Relaxed surfaces of CuRhPt2 (P4/mmm)

Miller indices refer to the conventional cell with roughly a = 2.7 Å, c = 7.5 Å. A slab's termination, or an adsorbate's site, needn't be the most stable one. Unless it was free, the lattice is the bulk crystal's, which may come from another functional.

A (102) slab (4 Cu, 8 Pt and 4 Rh atoms, net moment 7.4 μB), relaxed in r2SCAN:
16
Lattice="2.7413 0 0 0 9.2889 0 0 0 21.059" pbc="T T F"
Pt 1.371 0.651 7.204
Rh 0 3.009 7.233
Cu 0 7.619 7.225
Pt 1.371 5.372 7.273
Rh 0 1.387 9.426
Cu 0 6.033 9.423
Pt 1.371 8.294 9.398
Pt 1.371 3.765 9.474
Cu 0 4.455 11.636
Pt 1.371 6.722 11.586
Rh 0 9.1 11.633
Pt 1.371 2.193 11.661
Cu 0 2.869 13.834
Pt 1.371 5.116 13.786
Rh 0 7.479 13.826
Pt 1.371 0.548 13.855

A (102) slab with H added as an adsorbate (12 Cu, 1 H, 24 Pt and 12 Rh atoms, net moment 21 μB), relaxed in r2SCAN with the first 24 atoms held:
49
Lattice="8.2239 0 0 0 9.2889 0 0 0 21.059" pbc="T T F"
Pt 1.371 0.651 5.954
Pt 4.112 0.651 5.954
Pt 6.853 0.651 5.954
Rh 0 3.009 5.983
Rh 2.741 3.009 5.983
Rh 5.483 3.009 5.983
Pt 1.371 5.372 6.023
Pt 4.112 5.372 6.023
Pt 6.853 5.372 6.023
Cu 0 7.619 5.975
Cu 2.741 7.619 5.975
Cu 5.483 7.619 5.975
Pt 1.371 8.294 8.148
Pt 4.112 8.294 8.148
Pt 6.853 8.294 8.148
Rh 0 1.387 8.176
Rh 2.741 1.387 8.176
Rh 5.483 1.387 8.176
Pt 1.371 3.765 8.224
Pt 4.112 3.765 8.224
Pt 6.853 3.765 8.224
Cu 0 6.033 8.173
Cu 2.741 6.033 8.173
Cu 5.483 6.033 8.173
Pt 1.371 6.73 10.343
Pt 4.111 6.726 10.333
Pt 6.854 6.726 10.333
Pt 1.371 2.189 10.417
Pt 4.113 2.198 10.41
Pt 6.853 2.198 10.41
Cu 0.002 4.457 10.383
Cu 2.739 4.457 10.383
Cu 5.483 4.459 10.383
Rh 2.744 9.102 10.383
Rh 5.483 9.105 10.379
Rh 8.221 9.102 10.383
Pt 1.371 5.114 12.53
Pt 4.114 5.115 12.531
Pt 6.851 5.115 12.531
Pt 1.371 0.591 12.626
Pt 4.122 0.558 12.602
Pt 6.843 0.558 12.602
Cu 2.745 2.876 12.582
Cu 5.483 2.872 12.588
Cu 8.22 2.876 12.582
Rh 2.774 7.463 12.592
Rh 5.483 7.487 12.579
Rh 8.191 7.463 12.592
H 1.371 8.299 13.502

A (102) slab with H added as an adsorbate (12 Cu, 1 H, 24 Pt and 12 Rh atoms, net moment 21.5 μB), relaxed in r2SCAN with the first 24 atoms held:
49
Lattice="8.2239 0 0 0 9.2889 0 0 0 21.059" pbc="T T F"
Pt 1.371 0.651 5.954
Pt 4.112 0.651 5.954
Pt 6.853 0.651 5.954
Rh 0 3.009 5.983
Rh 2.741 3.009 5.983
Rh 5.483 3.009 5.983
Pt 1.371 5.372 6.023
Pt 4.112 5.372 6.023
Pt 6.853 5.372 6.023
Cu 0 7.619 5.975
Cu 2.741 7.619 5.975
Cu 5.483 7.619 5.975
Pt 1.371 8.294 8.148
Pt 4.112 8.294 8.148
Pt 6.853 8.294 8.148
Rh 0 1.387 8.176
Rh 2.741 1.387 8.176
Rh 5.483 1.387 8.176
Pt 1.371 3.765 8.224
Pt 4.112 3.765 8.224
Pt 6.853 3.765 8.224
Cu 0 6.033 8.173
Cu 2.741 6.033 8.173
Cu 5.483 6.033 8.173
Pt 1.37 6.716 10.339
Pt 4.112 6.724 10.325
Pt 6.854 6.716 10.339
Pt 1.369 2.194 10.413
Pt 4.112 2.192 10.406
Pt 6.855 2.194 10.413
Cu 0 4.461 10.411
Cu 2.734 4.454 10.387
Cu 5.49 4.454 10.387
Rh 0 9.094 10.384
Rh 2.739 9.098 10.38
Rh 5.485 9.098 10.38
Pt 4.112 5.117 12.513
Pt 1.375 0.541 12.604
Pt 4.112 0.539 12.603
Pt 6.849 0.541 12.604
Cu 0 2.834 12.601
Cu 2.762 2.852 12.588
Cu 5.462 2.852 12.588
Pt 1.408 5.103 12.6
Pt 6.816 5.103 12.6
Rh 0 7.497 12.57
Rh 2.741 7.477 12.57
Rh 5.483 7.477 12.57
H 0 4.591 13.532

A (102) slab with H added as an adsorbate (12 Cu, 1 H, 24 Pt and 12 Rh atoms, net moment 21.4 μB), relaxed in r2SCAN with the first 24 atoms held:
49
Lattice="8.2239 0 0 0 9.2889 0 0 0 21.059" pbc="T T F"
Pt 1.371 0.651 5.954
Pt 4.112 0.651 5.954
Pt 6.853 0.651 5.954
Rh 0 3.009 5.983
Rh 2.741 3.009 5.983
Rh 5.483 3.009 5.983
Pt 1.371 5.372 6.023
Pt 4.112 5.372 6.023
Pt 6.853 5.372 6.023
Cu 0 7.619 5.975
Cu 2.741 7.619 5.975
Cu 5.483 7.619 5.975
Pt 1.371 8.294 8.148
Pt 4.112 8.294 8.148
Pt 6.853 8.294 8.148
Rh 0 1.387 8.176
Rh 2.741 1.387 8.176
Rh 5.483 1.387 8.176
Pt 1.371 3.765 8.224
Pt 4.112 3.765 8.224
Pt 6.853 3.765 8.224
Cu 0 6.033 8.173
Cu 2.741 6.033 8.173
Cu 5.483 6.033 8.173
Pt 4.111 6.717 10.329
Pt 6.854 6.717 10.329
Pt 1.371 2.182 10.411
Pt 4.107 2.198 10.419
Pt 6.859 2.198 10.419
Cu 0.012 4.455 10.394
Cu 2.729 4.455 10.394
Cu 5.483 4.451 10.383
Pt 1.371 6.716 10.352
Rh 0 9.093 10.381
Rh 2.741 9.093 10.381
Rh 5.483 9.103 10.379
Pt 4.126 5.117 12.532
Pt 6.839 5.117 12.532
Pt 1.371 0.517 12.6
Pt 4.111 0.539 12.605
Pt 6.854 0.539 12.605
Cu 2.76 2.844 12.614
Cu 8.205 2.844 12.614
Cu 5.483 2.859 12.591
Pt 1.371 5.11 12.6
Rh 2.755 7.468 12.571
Rh 5.483 7.478 12.568
Rh 8.21 7.468 12.571
H 1.371 3.762 13.571

A (102) slab with O2H added as an adsorbate (12 Cu, 1 H, 2 O, 24 Pt and 12 Rh atoms, net moment 19 μB), relaxed in r2SCAN with the first 24 atoms held:
51
Lattice="8.2239 0 0 0 9.2889 0 0 0 21.059" pbc="T T F"
Pt 1.371 0.651 5.954
Pt 4.112 0.651 5.954
Pt 6.853 0.651 5.954
Rh 0 3.009 5.983
Rh 2.741 3.009 5.983
Rh 5.483 3.009 5.983
Pt 1.371 5.372 6.023
Pt 4.112 5.372 6.023
Pt 6.853 5.372 6.023
Cu 0 7.619 5.975
Cu 2.741 7.619 5.975
Cu 5.483 7.619 5.975
Pt 1.371 8.294 8.148
Pt 4.112 8.294 8.148
Pt 6.853 8.294 8.148
Rh 0 1.387 8.176
Rh 2.741 1.387 8.176
Rh 5.483 1.387 8.176
Pt 1.371 3.765 8.224
Pt 4.112 3.765 8.224
Pt 6.853 3.765 8.224
Cu 0 6.033 8.173
Cu 2.741 6.033 8.173
Cu 5.483 6.033 8.173
Pt 1.371 6.725 10.307
Pt 4.1 6.73 10.341
Pt 6.865 6.73 10.341
Pt 1.371 2.193 10.418
Pt 4.114 2.187 10.408
Pt 6.851 2.187 10.408
Cu 0.019 4.451 10.392
Cu 2.722 4.451 10.392
Cu 5.482 4.453 10.359
Rh 0.03 9.108 10.405
Rh 2.711 9.108 10.406
Rh 5.483 9.1 10.372
Pt 4.141 5.078 12.513
Pt 6.824 5.078 12.513
Pt 4.128 0.524 12.596
Pt 6.836 0.524 12.597
Cu 2.777 2.845 12.574
Cu 5.483 2.831 12.591
Cu 8.189 2.845 12.574
Pt 1.371 5.012 12.597
Rh 5.482 7.437 12.585
Rh 2.801 7.46 12.642
Rh 8.164 7.459 12.641
Pt 1.37 0.562 12.653
O 1.37 6.721 13.743
O 1.369 0.719 14.631
H 1.354 9.111 14.992

A (102) slab with O2H added as an adsorbate (12 Cu, 1 H, 2 O, 24 Pt and 12 Rh atoms, net moment 21.6 μB), relaxed in r2SCAN with the first 24 atoms held:
51
Lattice="8.2239 0 0 0 9.2889 0 0 0 21.059" pbc="T T F"
Pt 1.371 0.651 5.954
Pt 4.112 0.651 5.954
Pt 6.853 0.651 5.954
Rh 0 3.009 5.983
Rh 2.741 3.009 5.983
Rh 5.483 3.009 5.983
Pt 1.371 5.372 6.023
Pt 4.112 5.372 6.023
Pt 6.853 5.372 6.023
Cu 0 7.619 5.975
Cu 2.741 7.619 5.975
Cu 5.483 7.619 5.975
Pt 1.371 8.294 8.148
Pt 4.112 8.294 8.148
Pt 6.853 8.294 8.148
Rh 0 1.387 8.176
Rh 2.741 1.387 8.176
Rh 5.483 1.387 8.176
Pt 1.371 3.765 8.224
Pt 4.112 3.765 8.224
Pt 6.853 3.765 8.224
Cu 0 6.033 8.173
Cu 2.741 6.033 8.173
Cu 5.483 6.033 8.173
Pt 4.125 6.728 10.338
Pt 1.368 2.195 10.404
Pt 4.113 2.196 10.401
Pt 6.851 2.189 10.401
Cu 2.74 4.465 10.369
Cu 5.49 4.464 10.368
Cu 8.218 4.463 10.371
Pt 1.358 6.741 10.356
Pt 6.863 6.753 10.366
Rh 0.003 9.077 10.399
Rh 2.742 9.106 10.372
Rh 5.479 9.07 10.411
Pt 1.375 5.1 12.513
Pt 4.11 5.109 12.512
Pt 6.847 5.108 12.515
Pt 1.375 0.593 12.594
Pt 4.104 0.598 12.594
Pt 6.852 0.597 12.591
Cu 2.74 2.884 12.576
Cu 5.486 2.884 12.571
Cu 8.217 2.884 12.574
Rh 2.757 7.486 12.554
Rh 5.434 7.495 12.692
Rh 0.018 7.474 12.788
O 0.003 7.512 14.536
O 5.378 7.673 14.591
H 6.295 7.595 14.918

A (102) slab with O2H added as an adsorbate (12 Cu, 1 H, 2 O, 24 Pt and 12 Rh atoms, net moment 18.7 μB), relaxed in r2SCAN with the first 24 atoms held:
51
Lattice="8.2239 0 0 0 9.2889 0 0 0 21.059" pbc="T T F"
Pt 1.371 0.651 5.954
Pt 4.112 0.651 5.954
Pt 6.853 0.651 5.954
Rh 0 3.009 5.983
Rh 2.741 3.009 5.983
Rh 5.483 3.009 5.983
Pt 1.371 5.372 6.023
Pt 4.112 5.372 6.023
Pt 6.853 5.372 6.023
Cu 0 7.619 5.975
Cu 2.741 7.619 5.975
Cu 5.483 7.619 5.975
Pt 1.371 8.294 8.148
Pt 4.112 8.294 8.148
Pt 6.853 8.294 8.148
Rh 0 1.387 8.176
Rh 2.741 1.387 8.176
Rh 5.483 1.387 8.176
Pt 1.371 3.765 8.224
Pt 4.112 3.765 8.224
Pt 6.853 3.765 8.224
Cu 0 6.033 8.173
Cu 2.741 6.033 8.173
Cu 5.483 6.033 8.173
Pt 1.37 6.736 10.309
Pt 1.371 2.213 10.407
Pt 4.115 2.199 10.413
Pt 6.85 2.199 10.413
Cu 2.765 4.467 10.362
Cu 5.483 4.476 10.379
Cu 8.2 4.467 10.362
Pt 4.096 6.755 10.388
Pt 6.869 6.755 10.387
Rh 0 9.11 10.363
Rh 2.741 9.11 10.363
Rh 5.483 9.112 10.378
Pt 1.371 5.043 12.472
Pt 4.119 5.11 12.543
Pt 6.848 5.11 12.543
Pt 4.114 0.542 12.601
Pt 6.851 0.544 12.6
Pt 1.371 0.612 12.562
Cu 2.765 2.862 12.593
Cu 5.483 2.866 12.587
Cu 8.2 2.862 12.593
Rh 0.017 7.447 12.65
Rh 2.725 7.445 12.649
Rh 5.484 7.481 12.605
O 1.369 7.676 14.182
H 1.37 5.849 14.71
O 1.367 6.688 15.225
